Relaxed structures from a DFT study of the reaction N-H* + HfCl4 → N-HfCl3* + HCl (first ligand exchange) on α-cristobalite SiO2(101) with 4.9 NH2 per nm²

They can include metastable forms and reference structures, such as a clean host or a free molecule. Learned potentials proposed many of the starting structures, and made any amorphous part.

A slab (Cl3H23HfN8O56Si32), relaxed in r2SCAN+rVV10 with the first 40 atoms held:
123
Lattice="12.8567 0 0 -2.0524 12.6918 0 0 0 25" pbc="T T F"
H 7.08 2.814 6
H 3.353 5.987 6
H -0.375 9.16 6
H 8.755 12.333 6
H 1.73 0.184 6.474
H 10.859 3.357 6.474
H 7.132 6.53 6.474
H 3.405 9.703 6.474
O 5.86 1.102 7.332
O 2.133 4.275 7.332
O 11.262 7.448 7.332
O 7.535 10.621 7.332
Si 6.589 2.542 7.355
Si 2.862 5.715 7.355
Si -0.866 8.888 7.355
Si 8.264 12.061 7.355
Si 2.254 0.295 7.843
O 9.267 0.518 7.774
Si 11.383 3.467 7.843
O 5.539 3.691 7.774
Si 7.656 6.64 7.843
O 1.812 6.864 7.774
Si 3.929 9.813 7.843
O 10.941 10.037 7.774
O 0 2.816 7.898
O 9.129 5.989 7.898
O 5.402 9.162 7.898
O 1.675 12.335 7.898
Si 5.232 0.017 8.345
O 2.383 1.84 8.29
Si 1.505 3.19 8.345
O 11.512 5.013 8.29
Si 10.634 6.363 8.345
O 7.785 8.186 8.29
Si 6.907 9.536 8.345
O 4.058 11.358 8.29
O 7.806 2.577 8.414
O 4.078 5.75 8.414
O 0.351 8.923 8.414
O 9.481 12.096 8.414
Si 10.779 11.241 8.848
Si 9.102 1.718 8.853
O 10.408 2.671 8.864
Si 5.378 4.892 8.85
O 6.68 5.848 8.863
Si 1.65 8.066 8.85
O 2.952 9.02 8.864
O -0.773 12.193 8.864
O 5.245 0.647 9.829
O 1.524 3.824 9.836
O 10.691 7.007 9.818
O 6.928 10.147 9.839
O 8.894 1.138 10.344
O 5.19 4.311 10.344
O 1.449 7.485 10.344
O 10.572 10.676 10.345
O 9.225 5.334 11.22
Si 9.983 6.752 11.233
Si 4.632 0.43 11.302
O 0.128 2.138 11.274
Si 0.89 3.563 11.293
O 5.44 8.58 11.346
Si 6.291 9.955 11.309
O 1.788 11.712 11.35
O 8.971 7.967 11.54
O 3.612 1.642 11.635
O 5.33 11.206 11.633
O -0.148 4.757 11.661
Si 9.42 1.36 11.86
Si 5.712 4.529 11.862
Si 1.97 7.68 11.865
Si -1.742 10.863 11.858
O 10.876 0.681 12.038
O -0.279 10.215 12.01
O 7.173 3.882 12.074
O 3.427 7.024 12.063
O 9.562 2.925 12.214
O 5.82 6.093 12.239
O 2.081 9.232 12.279
O -1.647 12.419 12.291
O 5.816 0.453 12.396
Si 12.397 1.099 12.374
O 2.038 3.547 12.438
Si 8.715 4.303 12.375
O 11.125 6.763 12.391
Si 4.96 7.454 12.413
O 7.485 9.921 12.411
Si 1.245 10.613 12.41
Si -0.371 5.941 12.741
Si 8.826 9.07 12.714
Si 3.419 2.757 12.8
O 4.667 3.781 12.848
O 0.908 6.909 12.828
O 10.087 10.066 12.824
Si 5.089 12.305 12.81
O 8.411 0.618 12.883
N 12.472 1.886 13.887
N 8.949 5.021 13.894
N 5.271 8.063 13.965
N 1.482 11.234 13.975
H 1.42 12.235 14.121
H 0.456 2.375 14.155
N 8.712 8.191 14.217
H 5.101 9.044 14.164
N 3.312 2.028 14.333
H 11.896 4.267 14.264
N -0.786 5.272 14.29
H 7.753 7.849 14.327
N 4.87 11.537 14.311
H 8.368 4.532 14.582
H 3.907 11.369 14.58
H 12.006 1.502 14.695
H 2.456 1.63 14.681
H 5.111 7.495 14.783
H 1.097 10.731 14.762
H -0.133 5.45 15.045
H 8.867 8.807 15.013
H 3.894 2.362 15.084
H 5.424 11.831 15.1
Hf 10 6.259 15.169
Cl -1.276 8.078 15.462
Cl 8.215 6.709 16.729
Cl 10.692 4.639 16.816

A slab (Cl3H23HfN8O56Si32), relaxed in r2SCAN+rVV10 with the first 40 atoms held:
123
Lattice="12.8567 0 0 -2.0524 12.6918 0 0 0 25" pbc="T T F"
H 7.08 2.814 6
H 3.353 5.987 6
H -0.375 9.16 6
H 8.755 12.333 6
H 1.73 0.184 6.474
H 10.859 3.357 6.474
H 7.132 6.53 6.474
H 3.405 9.703 6.474
O 5.86 1.102 7.332
O 2.133 4.275 7.332
O 11.262 7.448 7.332
O 7.535 10.621 7.332
Si 6.589 2.542 7.355
Si 2.862 5.715 7.355
Si -0.866 8.888 7.355
Si 8.264 12.061 7.355
Si 2.254 0.295 7.843
O 9.267 0.518 7.774
Si 11.383 3.467 7.843
O 5.539 3.691 7.774
Si 7.656 6.64 7.843
O 1.812 6.864 7.774
Si 3.929 9.813 7.843
O 10.941 10.037 7.774
O 0 2.816 7.898
O 9.129 5.989 7.898
O 5.402 9.162 7.898
O 1.675 12.335 7.898
Si 5.232 0.017 8.345
O 2.383 1.84 8.29
Si 1.505 3.19 8.345
O 11.512 5.013 8.29
Si 10.634 6.363 8.345
O 7.785 8.186 8.29
Si 6.907 9.536 8.345
O 4.058 11.358 8.29
O 7.806 2.577 8.414
O 4.078 5.75 8.414
O 0.351 8.923 8.414
O 9.481 12.096 8.414
Si 5.379 4.893 8.848
Si 10.777 11.24 8.844
Si 9.104 1.718 8.852
O 10.409 2.672 8.864
O 6.68 5.85 8.863
Si 1.65 8.067 8.851
O 2.953 9.021 8.864
O -0.773 12.19 8.865
O 5.24 0.633 9.839
O 1.521 3.822 9.835
O 10.699 7.004 9.82
O 6.936 10.146 9.84
O 8.906 1.138 10.346
O 5.197 4.305 10.338
O 10.538 10.664 10.329
O 1.457 7.497 10.35
O 9.252 5.311 11.213
Si 10.001 6.734 11.237
Si 4.649 0.402 11.321
O 0.201 2.109 11.306
Si 0.91 3.559 11.304
O 5.458 8.571 11.345
Si 6.314 9.943 11.313
O 1.802 11.687 11.364
O 8.977 7.937 11.55
O 3.64 1.608 11.699
O -0.156 4.731 11.661
O 5.353 11.191 11.65
Si -1.735 10.828 11.826
Si 9.451 1.353 11.856
Si 5.73 4.523 11.852
Si 1.984 7.667 11.872
O -0.271 10.163 11.903
O 10.915 0.692 12.024
O 7.19 3.871 12.055
O 3.445 7.016 12.055
O 9.583 2.914 12.228
O 5.844 6.087 12.228
O 2.094 9.215 12.321
O -1.61 12.376 12.269
O 5.839 0.43 12.411
Si 12.444 1.063 12.389
O 2.089 3.624 12.414
Si 8.729 4.289 12.372
O 11.14 6.745 12.399
Si 4.979 7.443 12.408
O 7.51 9.905 12.412
Si 1.221 10.576 12.392
Si -0.358 5.915 12.745
Si 8.847 9.047 12.72
Si 3.418 2.775 12.8
O 4.686 3.781 12.837
O 0.925 6.881 12.824
O 10.117 10.032 12.816
Si 5.121 12.295 12.821
O 8.45 0.6 12.88
N 12.534 1.79 13.932
N 8.948 5.014 13.89
N 5.283 8.048 13.963
N 1.332 11.197 13.98
H 0.838 12.069 14.139
N 8.739 8.178 14.227
H 5.101 9.025 14.168
H 0.609 1.837 14.333
N 3.129 2.043 14.322
H 11.993 4.224 14.278
N -0.758 5.24 14.295
H 7.782 7.834 14.345
N 4.897 11.554 14.335
H 3.871 1.431 14.643
H 11.881 1.474 14.636
H 8.334 4.555 14.568
H 3.941 11.437 14.645
H 1.085 10.549 14.718
H 5.133 7.473 14.778
H -0.113 5.461 15.047
H 8.902 8.792 15.022
H 2.905 2.675 15.08
H 5.51 11.783 15.101
Hf 10.022 6.222 15.171
Cl -1.246 8.039 15.466
Cl 8.237 6.682 16.728
Cl 10.702 4.602 16.817
